Relaxed structures from a DFT study of an adatom of Sb on free-standing monolayer 2H-MoS2

They can include metastable forms and reference structures, such as a clean host or a free molecule. Learned potentials proposed many of the starting structures, and made any amorphous part.

A slab (Mo36S72Sb, charge +2, net moment 1 μB), relaxed in r2SCAN+rVV10:
109
Lattice="19.0338 0 0 -9.5169 16.4837 0 0 0 19" pbc="T T F"
S -0.006 1.833 7.048
S 3.18 1.835 6.991
S 6.348 1.835 6.97
S 9.521 1.834 6.957
S 12.694 1.837 6.967
S 15.866 1.843 6.995
S -1.594 4.561 7.003
S 1.59 4.571 6.993
S 4.764 4.579 6.969
S 7.936 4.581 6.956
S 11.107 4.582 6.959
S 14.277 4.579 6.978
S -3.174 7.321 6.975
S -0.003 7.311 6.979
S 3.174 7.324 6.965
S 6.349 7.327 6.957
S 9.522 7.327 6.959
S 12.69 7.326 6.967
S -4.764 10.074 6.976
S -1.592 10.07 6.969
S 1.585 10.069 6.962
S 4.763 10.074 6.959
S 7.938 10.074 6.967
S 11.105 10.074 6.978
S -6.363 12.822 7.004
S -3.187 12.825 6.98
S -0.004 12.821 6.962
S 3.178 12.823 6.961
S 6.356 12.823 6.974
S 9.529 12.818 6.995
S -7.932 15.561 7.048
S -4.763 15.574 6.993
S -1.587 15.57 6.965
S 1.59 15.57 6.959
S 4.767 15.576 6.974
S 7.941 15.573 7
Mo 6.356 0.005 8.533
Mo 9.521 0.003 8.516
Mo 12.687 0.003 8.523
Mo 15.856 0.008 8.549
Mo 4.78 2.759 8.54
Mo 7.94 2.753 8.517
Mo 11.102 2.751 8.517
Mo 14.263 2.752 8.542
Mo 0 5.487 8.55
Mo 3.183 5.501 8.533
Mo 6.355 5.499 8.517
Mo 9.52 5.496 8.515
Mo 12.685 5.496 8.525
Mo 15.854 5.499 8.545
Mo -1.588 8.24 8.53
Mo 1.589 8.24 8.523
Mo 4.764 8.243 8.516
Mo 7.934 8.238 8.518
Mo 11.103 8.237 8.526
Mo 14.272 8.24 8.529
Mo -3.175 10.987 8.53
Mo 0 10.988 8.519
Mo 3.174 10.989 8.515
Mo 6.347 10.985 8.523
Mo 9.515 10.975 8.542
Mo 12.69 10.979 8.545
Mo -1.586 13.739 8.524
Mo 1.587 13.737 8.515
Mo 4.76 13.737 8.525
Mo 7.935 13.727 8.549
Mo 3.2 0.028 8.568
Mo 1.625 2.756 8.568
Mo 17.411 2.754 8.586
Mo -4.765 13.74 8.55
Mo 11.091 13.701 8.587
Mo 9.498 16.472 8.575
S 6.374 1.841 10.086
S 9.522 1.834 10.074
S 12.669 1.831 10.084
S 15.815 1.834 10.116
S 0.03 1.87 10.133
S 3.22 1.858 10.118
S -1.605 4.608 10.113
S 1.609 4.607 10.106
S 4.782 4.598 10.086
S 7.94 4.584 10.074
S 11.098 4.58 10.077
S 14.257 4.588 10.095
S -3.177 7.337 10.091
S 0.003 7.334 10.089
S 3.182 7.338 10.081
S 6.35 7.328 10.074
S 9.516 7.32 10.077
S 12.685 7.323 10.084
S -4.751 10.063 10.091
S -1.582 10.075 10.082
S 1.589 10.076 10.075
S 4.757 10.071 10.074
S 7.921 10.055 10.084
S 11.102 10.052 10.095
S -6.328 12.789 10.113
S -3.163 12.818 10.09
S 0.004 12.82 10.075
S 3.169 12.818 10.074
S 6.333 12.806 10.087
S 9.497 12.779 10.117
S 7.89 15.544 10.113
S -7.881 15.573 10.133
S -4.722 15.573 10.106
S -1.57 15.569 10.081
S 1.584 15.567 10.074
S 4.741 15.565 10.087
Sb 0.618 0.356 12.044

A slab (Mo36S72Sb, net moment 1 μB), relaxed in r2SCAN+rVV10:
109
Lattice="19.0338 0 0 -9.5169 16.4837 0 0 0 19" pbc="T T F"
S 9.529 12.811 6.748
S 0.003 1.838 6.762
S 3.173 1.831 6.77
S 6.345 1.831 6.768
S 9.517 1.831 6.767
S 12.689 1.832 6.766
S 15.86 1.844 6.752
S -1.585 4.578 6.771
S 1.587 4.581 6.769
S 4.759 4.579 6.768
S 7.931 4.578 6.767
S 11.104 4.579 6.766
S 14.276 4.582 6.767
S -3.171 7.326 6.771
S 0 7.326 6.772
S 3.171 7.326 6.769
S 6.344 7.325 6.766
S 9.518 7.325 6.766
S 12.691 7.326 6.768
S -4.757 10.073 6.771
S -1.586 10.073 6.772
S 1.585 10.073 6.771
S 4.755 10.07 6.766
S 7.932 10.072 6.764
S 11.107 10.071 6.766
S -6.343 12.821 6.77
S -3.172 12.82 6.772
S 0 12.819 6.771
S 3.171 12.82 6.769
S 6.335 12.81 6.752
S -7.923 15.568 6.763
S -4.755 15.567 6.769
S -1.586 15.566 6.77
S 1.583 15.566 6.767
S 4.747 15.566 6.757
S 7.935 15.572 6.779
Mo 0.022 0.015 8.323
Mo 6.346 0 8.325
Mo 9.517 0 8.324
Mo 12.686 -0.001 8.321
Mo 15.84 0.023 8.304
Mo 4.76 2.748 8.324
Mo 7.931 2.747 8.323
Mo 11.103 2.748 8.322
Mo 14.279 2.749 8.32
Mo 17.446 2.741 8.324
Mo 1.585 2.751 8.324
Mo -3.173 5.494 8.326
Mo 0.001 5.494 8.327
Mo 3.173 5.495 8.325
Mo 6.345 5.494 8.323
Mo 9.518 5.494 8.322
Mo 12.689 5.495 8.323
Mo -4.758 8.242 8.326
Mo -1.586 8.241 8.328
Mo 1.586 8.242 8.327
Mo 4.759 8.241 8.323
Mo 7.932 8.241 8.321
Mo 11.103 8.241 8.323
Mo -6.344 10.988 8.325
Mo -3.172 10.989 8.328
Mo 0.001 10.989 8.328
Mo 3.173 10.988 8.324
Mo 6.343 10.987 8.319
Mo 9.52 10.99 8.318
Mo -4.758 13.737 8.327
Mo -1.586 13.736 8.327
Mo 1.586 13.737 8.325
Mo 4.764 13.738 8.317
Mo 7.937 13.704 8.295
Mo 11.097 13.736 8.322
Mo -6.34 16.481 8.324
S 0.003 1.835 9.884
S 3.174 1.832 9.879
S 6.346 1.832 9.88
S 9.518 1.833 9.879
S 12.689 1.832 9.877
S 15.86 1.826 9.879
S -1.587 4.574 9.881
S 1.588 4.58 9.882
S 4.76 4.579 9.88
S 7.932 4.579 9.878
S 11.103 4.579 9.879
S 14.275 4.578 9.879
S -3.172 7.325 9.883
S 0.001 7.325 9.883
S 3.174 7.326 9.881
S 6.346 7.326 9.878
S 9.517 7.326 9.878
S 12.688 7.325 9.88
S -4.759 10.073 9.882
S -1.586 10.073 9.884
S 1.588 10.073 9.883
S 4.76 10.073 9.878
S 7.931 10.073 9.875
S 11.101 10.073 9.878
S -6.349 12.821 9.88
S -3.173 12.82 9.884
S 0.002 12.821 9.883
S 3.179 12.823 9.877
S 6.355 12.819 9.871
S 9.508 12.822 9.875
S -7.925 15.569 9.882
S -4.755 15.568 9.883
S -1.585 15.569 9.882
S 1.586 15.569 9.88
S 4.76 15.574 9.874
S 7.929 15.566 9.861
Sb 8.008 15.619 12.252

A slab (Mo36S72Sb, net moment 1 μB), relaxed in r2SCAN+rVV10:
109
Lattice="19.0338 0 0 -9.5169 16.4837 0 0 0 19" pbc="T T F"
S -0.001 1.831 6.661
S 3.172 1.831 6.658
S 6.345 1.83 6.657
S 9.518 1.83 6.658
S 12.69 1.832 6.659
S 15.863 1.831 6.662
S -1.586 4.577 6.663
S 1.586 4.578 6.658
S 4.758 4.578 6.656
S 7.931 4.578 6.656
S 11.104 4.578 6.658
S 14.275 4.578 6.66
S -3.172 7.324 6.661
S -0.001 7.324 6.66
S 3.172 7.326 6.657
S 6.344 7.325 6.655
S 9.518 7.325 6.656
S 12.69 7.326 6.658
S -4.758 10.072 6.658
S -1.586 10.072 6.659
S 1.586 10.073 6.658
S 4.758 10.073 6.656
S 7.931 10.073 6.656
S 11.104 10.073 6.656
S -6.345 12.821 6.659
S -3.172 12.82 6.658
S 0.001 12.821 6.659
S 3.174 12.822 6.659
S 6.345 12.82 6.657
S 9.517 12.82 6.657
S -7.932 15.568 6.662
S -4.76 15.568 6.659
S -1.586 15.567 6.658
S 1.588 15.568 6.66
S 4.76 15.568 6.662
S 7.931 15.569 6.66
Mo -0.002 0.001 8.22
Mo 3.172 0.001 8.216
Mo 6.345 0 8.214
Mo 9.517 -0.001 8.214
Mo 12.691 0.001 8.217
Mo 15.865 0 8.219
Mo -1.584 2.745 8.221
Mo 1.589 2.748 8.211
Mo 4.76 2.747 8.213
Mo 7.931 2.746 8.212
Mo 11.102 2.747 8.214
Mo 14.273 2.748 8.213
Mo 0.001 5.493 8.217
Mo 3.173 5.495 8.213
Mo 6.345 5.494 8.211
Mo 9.517 5.494 8.212
Mo 12.688 5.495 8.215
Mo 15.86 5.492 8.218
Mo -4.759 8.241 8.215
Mo -1.586 8.241 8.216
Mo 1.586 8.241 8.214
Mo 4.759 8.241 8.212
Mo 7.931 8.241 8.211
Mo 11.103 8.241 8.212
Mo -6.345 10.988 8.214
Mo -3.172 10.989 8.214
Mo 0 10.989 8.214
Mo 3.172 10.989 8.213
Mo 6.345 10.987 8.212
Mo 9.517 10.987 8.212
Mo -4.758 13.736 8.214
Mo -1.586 13.736 8.214
Mo 1.587 13.736 8.215
Mo 4.761 13.735 8.216
Mo 7.931 13.733 8.21
Mo 11.102 13.735 8.216
S -0.007 1.827 9.781
S 3.175 1.833 9.771
S 6.345 1.831 9.769
S 9.516 1.831 9.77
S 12.687 1.833 9.773
S 15.873 1.825 9.782
S -1.586 4.58 9.776
S 1.59 4.58 9.772
S 4.76 4.579 9.768
S 7.931 4.579 9.768
S 11.101 4.579 9.769
S 14.272 4.579 9.773
S -3.173 7.326 9.772
S 0.001 7.326 9.771
S 3.174 7.326 9.769
S 6.345 7.325 9.767
S 9.516 7.325 9.768
S 12.688 7.327 9.77
S -4.759 10.073 9.77
S -1.586 10.074 9.77
S 1.587 10.073 9.769
S 4.759 10.072 9.768
S 7.931 10.071 9.767
S 11.103 10.072 9.769
S -6.345 12.819 9.77
S -3.172 12.82 9.77
S 0 12.82 9.77
S 3.173 12.819 9.77
S 6.346 12.817 9.77
S 9.516 12.817 9.77
S -7.929 15.566 9.774
S -4.758 15.568 9.77
S -1.586 15.567 9.77
S 1.586 15.568 9.771
S 4.758 15.566 9.774
S 7.931 15.576 9.78
Sb 17.376 0.93 12.345

A slab (Mo36S72Sb, charge +1, net moment 2 μB), relaxed in r2SCAN+rVV10:
109
Lattice="19.0338 0 0 -9.5169 16.4837 0 0 0 19" pbc="T T F"
S 0.007 1.836 6.741
S 3.175 1.833 6.74
S 6.346 1.833 6.734
S 9.516 1.832 6.734
S 12.687 1.833 6.739
S 15.856 1.836 6.74
S -1.586 4.575 6.74
S 1.589 4.579 6.737
S 4.76 4.578 6.734
S 7.931 4.578 6.733
S 11.102 4.578 6.733
S 14.273 4.579 6.736
S -3.172 7.324 6.734
S 0.001 7.324 6.734
S 3.174 7.325 6.734
S 6.346 7.324 6.733
S 9.516 7.324 6.733
S 12.688 7.325 6.733
S -4.76 10.073 6.734
S -1.586 10.073 6.733
S 1.588 10.073 6.734
S 4.759 10.071 6.737
S 7.931 10.07 6.739
S 11.103 10.07 6.736
S -6.347 12.822 6.74
S -3.173 12.822 6.734
S 0.002 12.822 6.734
S 3.175 12.822 6.74
S 6.344 12.812 6.739
S 9.519 12.812 6.74
S -7.923 15.571 6.741
S -4.757 15.57 6.738
S -1.586 15.569 6.734
S 1.585 15.57 6.737
S 4.752 15.571 6.741
S 7.932 15.568 6.771
Mo 0.03 0.017 8.302
Mo 3.18 0.001 8.299
Mo 6.347 0.002 8.292
Mo 9.515 0.002 8.292
Mo 12.683 0.001 8.298
Mo 15.833 0.017 8.301
Mo -1.586 2.744 8.299
Mo 4.763 2.749 8.293
Mo 7.931 2.748 8.29
Mo 11.1 2.749 8.292
Mo 1.592 2.753 8.299
Mo 14.271 2.753 8.298
Mo -3.174 5.494 8.292
Mo 0.002 5.494 8.293
Mo 3.176 5.495 8.292
Mo 6.346 5.494 8.29
Mo 9.516 5.493 8.29
Mo 12.687 5.495 8.291
Mo -4.759 8.241 8.29
Mo -1.586 8.241 8.289
Mo 1.587 8.241 8.29
Mo 4.76 8.239 8.291
Mo 7.931 8.237 8.292
Mo 11.102 8.239 8.291
Mo -6.345 10.987 8.292
Mo -3.172 10.989 8.289
Mo 0.001 10.989 8.289
Mo 3.174 10.988 8.293
Mo 6.343 10.982 8.298
Mo 9.52 10.981 8.298
Mo -7.933 13.737 8.298
Mo -4.757 13.738 8.293
Mo -1.586 13.737 8.29
Mo 1.586 13.738 8.293
Mo 4.761 13.737 8.298
Mo 7.931 13.701 8.3
S 6.348 1.833 9.849
S 9.514 1.833 9.848
S -1.586 4.582 9.85
S 4.762 4.581 9.848
S 7.931 4.578 9.847
S 11.1 4.581 9.848
S -3.172 7.327 9.846
S 0 7.327 9.847
S 3.173 7.326 9.847
S 6.345 7.322 9.848
S 9.517 7.322 9.848
S 12.689 7.326 9.847
S -4.757 10.072 9.846
S -1.586 10.073 9.845
S 1.585 10.072 9.847
S -6.341 12.819 9.849
S -3.171 12.82 9.847
S -0.001 12.82 9.847
S 3.17 12.819 9.85
S -1.586 15.568 9.848
S 7.93 15.566 9.801
S 0.01 1.846 9.859
S 3.182 1.837 9.854
S 12.68 1.837 9.852
S 15.853 1.845 9.857
S 1.591 4.587 9.851
S 14.271 4.586 9.85
S 4.755 10.065 9.85
S 7.931 10.062 9.852
S 11.108 10.065 9.85
S 6.337 12.805 9.857
S 9.525 12.805 9.857
S -7.913 15.568 9.858
S -4.749 15.568 9.851
S 1.578 15.568 9.851
S 4.743 15.568 9.857
Sb 7.922 15.565 12.267

A slab (Mo36S72Sb, charge +1), relaxed in r2SCAN+rVV10:
109
Lattice="19.0338 0 0 -9.5169 16.4837 0 0 0 19" pbc="T T F"
S 0.001 1.832 6.929
S -1.59 4.578 6.926
S 1.591 4.578 6.926
S 4.762 4.568 6.937
S 7.932 4.567 6.936
S 11.103 4.567 6.936
S 14.273 4.568 6.937
S -3.172 7.327 6.926
S 0 7.331 6.925
S 3.173 7.327 6.926
S 6.342 7.318 6.924
S 9.517 7.314 6.922
S 12.693 7.318 6.925
S -4.755 10.076 6.934
S -1.586 10.084 6.938
S 1.587 10.084 6.937
S 4.756 10.076 6.934
S 7.925 10.065 6.924
S 11.11 10.065 6.924
S 9.518 12.809 6.929
S 3.183 1.814 6.96
S 6.346 1.824 6.959
S 9.517 1.826 6.954
S 12.689 1.824 6.959
S 15.852 1.815 6.96
S -6.34 12.824 6.953
S -3.178 12.834 6.959
S 0 12.832 6.955
S 3.179 12.834 6.959
S 6.341 12.824 6.952
S -7.922 15.572 6.996
S -4.768 15.581 6.982
S -1.589 15.572 6.965
S 1.59 15.572 6.965
S 4.769 15.581 6.982
S 7.923 15.572 6.996
Mo 0 0.035 8.512
Mo 6.348 0.003 8.528
Mo 9.517 0.002 8.519
Mo 12.687 0.003 8.528
Mo 7.932 2.747 8.508
Mo 11.102 2.747 8.508
Mo -1.586 2.754 8.491
Mo 1.588 2.754 8.491
Mo 4.762 2.752 8.512
Mo 14.273 2.752 8.512
Mo -3.174 5.496 8.485
Mo 0 5.498 8.479
Mo 3.175 5.496 8.485
Mo 6.347 5.492 8.488
Mo 9.517 5.49 8.488
Mo 12.688 5.492 8.488
Mo -4.758 8.239 8.484
Mo -1.586 8.243 8.484
Mo 1.587 8.243 8.484
Mo 4.759 8.239 8.484
Mo 7.93 8.232 8.478
Mo 11.104 8.232 8.478
Mo -3.174 10.99 8.499
Mo 0 10.991 8.499
Mo 3.175 10.99 8.499
Mo 6.344 10.98 8.493
Mo 9.517 10.967 8.481
Mo 12.69 10.98 8.494
Mo -4.765 13.741 8.524
Mo -1.587 13.739 8.517
Mo 1.588 13.739 8.517
Mo 4.766 13.741 8.523
Mo 7.951 13.7 8.506
Mo 11.083 13.7 8.506
Mo 3.181 0.02 8.555
Mo 15.854 0.02 8.554
S 0.001 1.87 10.044
S -1.585 4.592 10.041
S 1.586 4.592 10.041
S -3.172 7.327 10.04
S 0 7.327 10.037
S 3.173 7.327 10.04
S 6.346 7.324 10.039
S 9.517 7.322 10.037
S 12.688 7.324 10.04
S -4.759 10.062 10.048
S -1.586 10.067 10.05
S 1.587 10.067 10.049
S 4.76 10.062 10.048
S 7.932 10.052 10.04
S 11.102 10.052 10.04
S 6.351 1.844 10.074
S 9.517 1.838 10.069
S 12.684 1.843 10.074
S 3.174 1.866 10.076
S 15.861 1.866 10.076
S 4.76 4.595 10.051
S 7.932 4.586 10.051
S 11.102 4.586 10.051
S 14.275 4.594 10.051
S -6.353 12.797 10.063
S -3.174 12.813 10.069
S 0.001 12.814 10.067
S 3.175 12.813 10.069
S 6.354 12.797 10.062
S 9.517 12.77 10.052
S -7.96 15.534 10.106
S 7.961 15.534 10.106
S -4.742 15.568 10.09
S -1.58 15.567 10.078
S 1.581 15.567 10.078
S 4.743 15.568 10.09
Sb 9.517 15.552 12.078

A slab (Mo36S72Sb, charge +1, net moment 2 μB), relaxed in HSE06:
109
Lattice="18.902 0 0 -9.451 16.3696 0 0 0 19" pbc="T T F"
S 0.006 1.821 6.739
S 3.152 1.82 6.734
S 6.301 1.82 6.725
S 9.451 1.82 6.725
S 12.6 1.82 6.734
S 15.746 1.821 6.739
S -1.575 4.542 6.733
S 1.578 4.547 6.73
S 4.727 4.547 6.725
S 7.876 4.547 6.724
S 11.025 4.547 6.726
S 14.174 4.547 6.73
S -3.151 7.273 6.726
S 0.001 7.273 6.726
S 3.152 7.275 6.725
S 6.302 7.274 6.725
S 9.45 7.274 6.725
S 12.6 7.275 6.725
S -4.727 10.004 6.726
S -1.575 10.003 6.724
S 1.577 10.004 6.725
S 4.727 10.002 6.73
S 7.876 10.002 6.734
S 11.025 10.002 6.73
S -6.305 12.734 6.733
S -3.152 12.733 6.725
S 0.001 12.733 6.725
S 3.154 12.734 6.733
S 6.302 12.726 6.739
S 9.45 12.726 6.739
S -7.871 15.464 6.739
S -4.724 15.462 6.73
S -1.575 15.461 6.725
S 1.574 15.462 6.73
S 4.721 15.464 6.739
S 7.876 15.46 6.774
Mo 0.028 0.016 8.296
Mo 3.158 0.001 8.285
Mo 6.303 0.002 8.275
Mo 9.449 0.002 8.275
Mo 12.593 0.001 8.285
Mo 15.724 0.016 8.296
Mo -1.575 2.727 8.287
Mo 1.58 2.734 8.285
Mo 4.729 2.73 8.277
Mo 7.876 2.729 8.273
Mo 11.023 2.73 8.277
Mo 14.171 2.734 8.285
Mo -3.152 5.457 8.277
Mo 0.002 5.457 8.277
Mo 3.153 5.458 8.275
Mo 6.302 5.456 8.273
Mo 9.45 5.456 8.273
Mo 12.599 5.458 8.275
Mo -4.726 8.184 8.273
Mo -1.575 8.184 8.273
Mo 1.576 8.184 8.273
Mo 4.726 8.182 8.275
Mo 7.876 8.181 8.277
Mo 11.026 8.182 8.275
Mo -6.301 10.911 8.277
Mo -3.151 10.913 8.273
Mo 0 10.913 8.272
Mo 3.151 10.911 8.277
Mo 6.298 10.906 8.285
Mo 9.454 10.906 8.285
Mo -7.877 13.642 8.287
Mo -4.724 13.643 8.277
Mo -1.575 13.642 8.273
Mo 1.574 13.643 8.277
Mo 4.727 13.642 8.287
Mo 7.876 13.609 8.296
S 0.011 1.837 9.838
S 3.161 1.825 9.83
S 6.305 1.821 9.823
S 9.447 1.821 9.823
S 12.59 1.825 9.83
S 15.741 1.837 9.838
S 4.729 4.55 9.823
S 7.876 4.547 9.822
S 11.023 4.55 9.823
S -1.575 4.554 9.827
S 1.581 4.557 9.827
S 14.171 4.557 9.827
S -3.15 7.278 9.822
S 0 7.278 9.822
S 3.15 7.275 9.822
S 6.3 7.271 9.823
S 9.451 7.271 9.823
S 12.601 7.275 9.823
S -4.723 10.002 9.822
S -1.575 10.004 9.82
S 1.573 10.002 9.822
S 4.72 9.994 9.827
S 7.876 9.991 9.83
S 11.032 9.994 9.827
S -6.295 12.729 9.827
S -3.148 12.731 9.822
S -0.002 12.731 9.822
S 3.145 12.729 9.827
S 6.289 12.713 9.838
S 9.462 12.714 9.838
S -7.854 15.46 9.838
S -4.714 15.46 9.827
S -1.575 15.46 9.822
S 1.564 15.46 9.827
S 4.704 15.46 9.838
S 7.876 15.46 9.797
Sb 7.875 15.454 12.276

A slab (Mo36S72Sb, net moment 1 μB), relaxed in HSE06:
109
Lattice="18.902 0 0 -9.451 16.3696 0 0 0 19" pbc="T T F"
S 9.461 12.724 6.748
S 0.003 1.824 6.762
S 3.15 1.819 6.767
S 6.301 1.818 6.765
S 9.451 1.819 6.764
S 12.601 1.819 6.763
S 15.75 1.829 6.752
S -1.574 4.546 6.768
S 1.575 4.549 6.766
S 4.725 4.547 6.764
S 7.876 4.547 6.764
S 11.027 4.548 6.763
S 14.177 4.55 6.764
S -3.149 7.276 6.768
S -0.001 7.275 6.768
S 3.149 7.275 6.766
S 6.3 7.275 6.763
S 9.452 7.275 6.763
S 12.603 7.276 6.765
S -4.724 10.004 6.767
S -1.575 10.003 6.769
S 1.574 10.003 6.767
S 4.722 10.001 6.763
S 7.876 10.003 6.761
S 11.03 10.002 6.763
S -6.3 12.733 6.767
S -3.15 12.731 6.768
S -0.001 12.731 6.768
S 3.149 12.732 6.766
S 6.292 12.723 6.751
S -7.87 15.461 6.763
S -4.723 15.459 6.766
S -1.575 15.459 6.767
S 1.572 15.459 6.764
S 4.715 15.458 6.756
S 7.88 15.465 6.777
Mo 0.02 0.014 8.316
Mo 6.302 0 8.314
Mo 9.45 0 8.313
Mo 12.598 -0.001 8.31
Mo 15.732 0.02 8.298
Mo 1.574 2.732 8.313
Mo 4.727 2.729 8.312
Mo 7.876 2.728 8.312
Mo 11.026 2.729 8.311
Mo 14.179 2.73 8.31
Mo 17.325 2.723 8.314
Mo -3.151 5.456 8.314
Mo 0.001 5.456 8.315
Mo 3.151 5.457 8.313
Mo 6.301 5.457 8.311
Mo 9.451 5.457 8.311
Mo 12.601 5.457 8.312
Mo -4.725 8.185 8.315
Mo -1.575 8.184 8.316
Mo 1.575 8.185 8.315
Mo 4.726 8.184 8.312
Mo 7.876 8.184 8.31
Mo 11.026 8.184 8.312
Mo -6.301 10.912 8.314
Mo -3.15 10.913 8.316
Mo 0 10.913 8.316
Mo 3.15 10.912 8.313
Mo 6.299 10.911 8.308
Mo 9.454 10.914 8.308
Mo -4.725 13.642 8.315
Mo -1.575 13.641 8.316
Mo 1.575 13.642 8.314
Mo 4.73 13.643 8.307
Mo 7.881 13.613 8.289
Mo 11.021 13.642 8.311
Mo -6.297 16.367 8.313
S 7.873 15.458 9.848
S 0.003 1.824 9.865
S 3.152 1.82 9.86
S 6.302 1.82 9.86
S 9.452 1.82 9.86
S 12.601 1.82 9.858
S 15.749 1.814 9.861
S -1.576 4.544 9.862
S 1.577 4.549 9.863
S 4.727 4.548 9.86
S 7.876 4.548 9.859
S 11.026 4.547 9.859
S 14.176 4.546 9.86
S -3.151 7.274 9.863
S 0 7.275 9.864
S 3.152 7.276 9.861
S 6.302 7.276 9.859
S 9.451 7.276 9.859
S 12.6 7.275 9.861
S -4.727 10.003 9.863
S -1.575 10.003 9.864
S 1.577 10.004 9.863
S 4.727 10.003 9.859
S 7.876 10.003 9.856
S 11.025 10.004 9.859
S -6.305 12.732 9.86
S -3.151 12.732 9.864
S 0.001 12.732 9.863
S 3.156 12.734 9.858
S 6.309 12.73 9.853
S 9.442 12.733 9.857
S -7.869 15.46 9.864
S -4.722 15.46 9.863
S -1.574 15.461 9.862
S 1.574 15.461 9.86
S 4.725 15.466 9.856
Sb 7.942 15.505 12.252

A slab (Mo36S72Sb, net moment 3 μB), relaxed in HSE06:
109
Lattice="18.902 0 0 -9.451 16.3696 0 0 0 19" pbc="T T F"
S -0.001 1.818 6.211
S 3.151 1.819 6.209
S 6.301 1.819 6.208
S 9.451 1.819 6.208
S 12.602 1.819 6.209
S 15.753 1.818 6.211
S -1.575 4.546 6.211
S 1.575 4.547 6.209
S 4.726 4.547 6.208
S 7.876 4.547 6.208
S 11.026 4.547 6.208
S 14.177 4.547 6.209
S -3.15 7.275 6.209
S 0 7.275 6.209
S 3.15 7.276 6.208
S 6.301 7.275 6.208
S 9.451 7.275 6.208
S 12.602 7.276 6.209
S -4.725 10.004 6.209
S -1.575 10.004 6.209
S 1.575 10.004 6.209
S 4.725 10.004 6.208
S 7.876 10.004 6.208
S 11.027 10.004 6.208
S -6.301 12.732 6.209
S -3.15 12.732 6.209
S 0 12.732 6.209
S 3.151 12.732 6.209
S 6.301 12.732 6.209
S 9.451 12.732 6.209
S -7.877 15.461 6.211
S -4.726 15.46 6.209
S -1.575 15.46 6.209
S 1.576 15.46 6.209
S 4.727 15.461 6.211
S 7.876 15.461 6.211
Mo 0 0 7.76
Mo 3.151 0 7.757
Mo 6.301 0 7.756
Mo 9.451 0 7.756
Mo 12.602 0 7.757
Mo 15.752 0 7.76
Mo -1.575 2.728 7.76
Mo 1.576 2.729 7.756
Mo 4.726 2.728 7.756
Mo 7.876 2.728 7.756
Mo 11.026 2.728 7.756
Mo 14.176 2.729 7.756
Mo -3.15 5.456 7.757
Mo 0 5.456 7.757
Mo 3.151 5.457 7.756
Mo 6.301 5.457 7.756
Mo 9.451 5.457 7.756
Mo 12.601 5.457 7.756
Mo -4.725 8.185 7.757
Mo -1.575 8.185 7.757
Mo 1.575 8.185 7.757
Mo 4.726 8.185 7.756
Mo 7.876 8.185 7.756
Mo 11.026 8.185 7.756
Mo -6.3 10.913 7.756
Mo -3.15 10.913 7.757
Mo 0 10.913 7.757
Mo 3.151 10.913 7.757
Mo 6.301 10.913 7.756
Mo 9.451 10.913 7.756
Mo -7.876 13.641 7.757
Mo -4.725 13.641 7.757
Mo -1.575 13.641 7.757
Mo 1.575 13.641 7.757
Mo 4.726 13.641 7.757
Mo 7.876 13.641 7.756
S 0.002 1.82 9.306
S 3.151 1.819 9.304
S 6.301 1.819 9.304
S 9.451 1.819 9.304
S 12.601 1.82 9.304
S 15.75 1.82 9.306
S -1.575 4.548 9.306
S 1.576 4.547 9.304
S 4.726 4.547 9.303
S 7.876 4.547 9.303
S 11.026 4.547 9.304
S 14.176 4.547 9.304
S -3.15 7.276 9.305
S 0 7.275 9.304
S 3.151 7.275 9.304
S 6.301 7.275 9.303
S 9.451 7.275 9.303
S 12.601 7.275 9.304
S -4.725 10.004 9.304
S -1.575 10.004 9.304
S 1.576 10.004 9.304
S 4.726 10.003 9.304
S 7.876 10.003 9.303
S 11.026 10.003 9.304
S -6.3 12.732 9.304
S -3.15 12.732 9.304
S 0 12.732 9.304
S 3.151 12.732 9.304
S 6.301 12.731 9.304
S 9.451 12.731 9.304
S -7.875 15.46 9.306
S -4.725 15.46 9.304
S -1.575 15.46 9.304
S 1.575 15.46 9.304
S 4.725 15.46 9.306
S 7.876 15.458 9.306
Sb 17.32 0.911 12.792
